Relaxed structures from a DFT study of GaAs (F-43m); under a constant hydrostatic tension of 2 GPa, in tension along [111]

They can include metastable forms, forms that only their symmetry keeps from distorting, and reference structures, such as a clean host or a free molecule. Many lattices were held, and may come from another functional.

The crystal (GaAs), relaxed in r2SCAN with its tensile strain held at 1% and its other strains free, under a hydrostatic tension of 2 GPa:
{"group": "R3m", "cell": {"a": 4.043, "c": 10.018}, "sites": [["As", "3a", 0, 0, 0.2496], ["Ga", "3a", 0, 0, 0.0004]]}

The crystal (GaAs), relaxed in r2SCAN with its tensile strain held at 2.5% and its other strains free, under a hydrostatic tension of 2 GPa:
{"group": "R3m", "cell": {"a": 4.036, "c": 10.166}, "sites": [["As", "3a", 0, 0, 0.2491], ["Ga", "3a", 0, 0, 0.0009]]}

The crystal (GaAs), relaxed in r2SCAN with its tensile strain held at 5% and its other strains free, under a hydrostatic tension of 2 GPa:
{"group": "R3m", "cell": {"a": 4.025, "c": 10.414}, "sites": [["As", "3a", 0, 0, 0.7516], ["Ga", "3a", 0, 0, 0.9984]]}

The crystal (GaAs), relaxed in r2SCAN with its tensile strain held at 7.5% and its other strains free, under a hydrostatic tension of 2 GPa:
{"group": "R3m", "cell": {"a": 4.017, "c": 10.662}, "sites": [["As", "3a", 0, 0, 0.7517], ["Ga", "3a", 0, 0, 0.9983]]}

The crystal (GaAs), relaxed in r2SCAN with its tensile strain held at 10% and its other strains free, under a hydrostatic tension of 2 GPa:
{"group": "R3m", "cell": {"a": 4.012, "c": 10.91}, "sites": [["As", "3a", 0, 0, 0.2486], ["Ga", "3a", 0, 0, 0.0014]]}

The crystal (GaAs), relaxed in r2SCAN with its tensile strain held at 12.5% and its other strains free, under a hydrostatic tension of 2 GPa:
{"group": "R3m", "cell": {"a": 4.009, "c": 11.158}, "sites": [["As", "3a", 0, 0, 0.2495], ["Ga", "3a", 0, 0, 0.0005]]}

The crystal (GaAs), relaxed in r2SCAN with its tensile strain held at 15% and its other strains free, under a hydrostatic tension of 2 GPa:
{"group": "R3m", "cell": {"a": 4.009, "c": 11.406}, "sites": [["As", "3a", 0, 0, 0.2511], ["Ga", "3a", 0, 0, 0.9989]]}

The crystal (GaAs), relaxed in r2SCAN with its tensile strain held at 17.5% and its other strains free, under a hydrostatic tension of 2 GPa:
{"group": "R3m", "cell": {"a": 4.011, "c": 11.654}, "sites": [["As", "3a", 0, 0, 0.2536], ["Ga", "3a", 0, 0, 0.9964]]}

The crystal (GaAs), relaxed in r2SCAN with its tensile strain held at 13.75% and its other strains free, under a hydrostatic tension of 2 GPa:
{"group": "R3m", "cell": {"a": 4.008, "c": 11.282}, "sites": [["As", "3a", 0, 0, 0.2503], ["Ga", "3a", 0, 0, 0.9997]]}

The crystal (GaAs), relaxed in PBEsol with its tensile strain held at 1% and its other strains free, under a hydrostatic tension of 2 GPa:
{"group": "R3m", "cell": {"a": 4.039, "c": 10.007}, "sites": [["As", "3a", 0, 0, 0.7505], ["Ga", "3a", 0, 0, 0.9995]]}

The crystal (GaAs), relaxed in PBEsol with its tensile strain held at 2.5% and its other strains free, under a hydrostatic tension of 2 GPa:
{"group": "R3m", "cell": {"a": 4.031, "c": 10.156}, "sites": [["As", "3a", 0, 0, 0.249], ["Ga", "3a", 0, 0, 0.001]]}

The crystal (GaAs), relaxed in PBEsol with its tensile strain held at 5% and its other strains free, under a hydrostatic tension of 2 GPa:
{"group": "R3m", "cell": {"a": 4.019, "c": 10.403}, "sites": [["As", "3a", 0, 0, 0.7517], ["Ga", "3a", 0, 0, 0.9983]]}

The crystal (GaAs), relaxed in PBEsol with its tensile strain held at 7.5% and its other strains free, under a hydrostatic tension of 2 GPa:
{"group": "R3m", "cell": {"a": 4.01, "c": 10.651}, "sites": [["As", "3a", 0, 0, 0.248], ["Ga", "3a", 0, 0, 0.002]]}

The crystal (GaAs), relaxed in PBEsol with its tensile strain held at 10% and its other strains free, under a hydrostatic tension of 2 GPa:
{"group": "R3m", "cell": {"a": 4.005, "c": 10.899}, "sites": [["As", "3a", 0, 0, 0.2481], ["Ga", "3a", 0, 0, 0.0019]]}

The crystal (GaAs), relaxed in PBEsol with its tensile strain held at 12.5% and its other strains free, under a hydrostatic tension of 2 GPa:
{"group": "R3m", "cell": {"a": 4.001, "c": 11.146}, "sites": [["As", "3a", 0, 0, 0.7512], ["Ga", "3a", 0, 0, 0.9988]]}

The crystal (GaAs), relaxed in PBEsol with its tensile strain held at 17.5% and its other strains free, under a hydrostatic tension of 2 GPa:
{"group": "R3m", "cell": {"a": 4.004, "c": 11.642}, "sites": [["As", "3a", 0, 0, 0.2522], ["Ga", "3a", 0, 0, 0.9978]]}

The crystal (GaAs), relaxed in PBEsol with its tensile strain held at 16.25% and its other strains free, under a hydrostatic tension of 2 GPa:
{"group": "R3m", "cell": {"a": 4.002, "c": 11.518}, "sites": [["As", "3a", 0, 0, 0.7488], ["Ga", "3a", 0, 0, 0.0012]]}

The crystal (GaAs), relaxed in PBEsol with its tensile strain held at 15% and its other strains free, under a hydrostatic tension of 2 GPa:
{"group": "R3m", "cell": {"a": 4.0, "c": 11.394}, "sites": [["As", "3a", 0, 0, 0.2503], ["Ga", "3a", 0, 0, 0.9997]]}

The crystal (GaAs), relaxed in RPBE with its tensile strain held at 1% and its other strains free, under a hydrostatic tension of 2 GPa:
{"group": "R3m", "cell": {"a": 4.155, "c": 10.292}, "sites": [["As", "3a", 0, 0, 0.7504], ["Ga", "3a", 0, 0, 0.9996]]}

The crystal (GaAs), relaxed in RPBE with its tensile strain held at 2.5% and its other strains free, under a hydrostatic tension of 2 GPa:
{"group": "R3m", "cell": {"a": 4.149, "c": 10.444}, "sites": [["As", "3a", 0, 0, 0.7508], ["Ga", "3a", 0, 0, 0.9992]]}

The crystal (GaAs), relaxed in RPBE with its tensile strain held at 5% and its other strains free, under a hydrostatic tension of 2 GPa:
{"group": "R3m", "cell": {"a": 4.14, "c": 10.699}, "sites": [["As", "3a", 0, 0, 0.2488], ["Ga", "3a", 0, 0, 0.0012]]}

The crystal (GaAs), relaxed in RPBE with its tensile strain held at 7.5% and its other strains free, under a hydrostatic tension of 2 GPa:
{"group": "R3m", "cell": {"a": 4.134, "c": 10.954}, "sites": [["As", "3a", 0, 0, 0.2488], ["Ga", "3a", 0, 0, 0.0012]]}

The crystal (GaAs), relaxed in RPBE with its tensile strain held at 10% and its other strains free, under a hydrostatic tension of 2 GPa:
{"group": "R3m", "cell": {"a": 4.131, "c": 11.209}, "sites": [["As", "3a", 0, 0, 0.2495], ["Ga", "3a", 0, 0, 0.0005]]}

The crystal (GaAs), relaxed in RPBE with its tensile strain held at 15% and its other strains free, under a hydrostatic tension of 2 GPa:
{"group": "R3m", "cell": {"a": 4.129, "c": 11.718}, "sites": [["As", "3a", 0, 0, 0.2528], ["Ga", "3a", 0, 0, 0.9972]]}

The crystal (GaAs), relaxed in RPBE with its tensile strain held at 13.75% and its other strains free, under a hydrostatic tension of 2 GPa:
{"group": "R3m", "cell": {"a": 4.128, "c": 11.591}, "sites": [["As", "3a", 0, 0, 0.7482], ["Ga", "3a", 0, 0, 0.0018]]}

The crystal (GaAs), relaxed in RPBE with its tensile strain held at 12.5% and its other strains free, under a hydrostatic tension of 2 GPa:
{"group": "R3m", "cell": {"a": 4.129, "c": 11.463}, "sites": [["As", "3a", 0, 0, 0.7491], ["Ga", "3a", 0, 0, 0.0009]]}
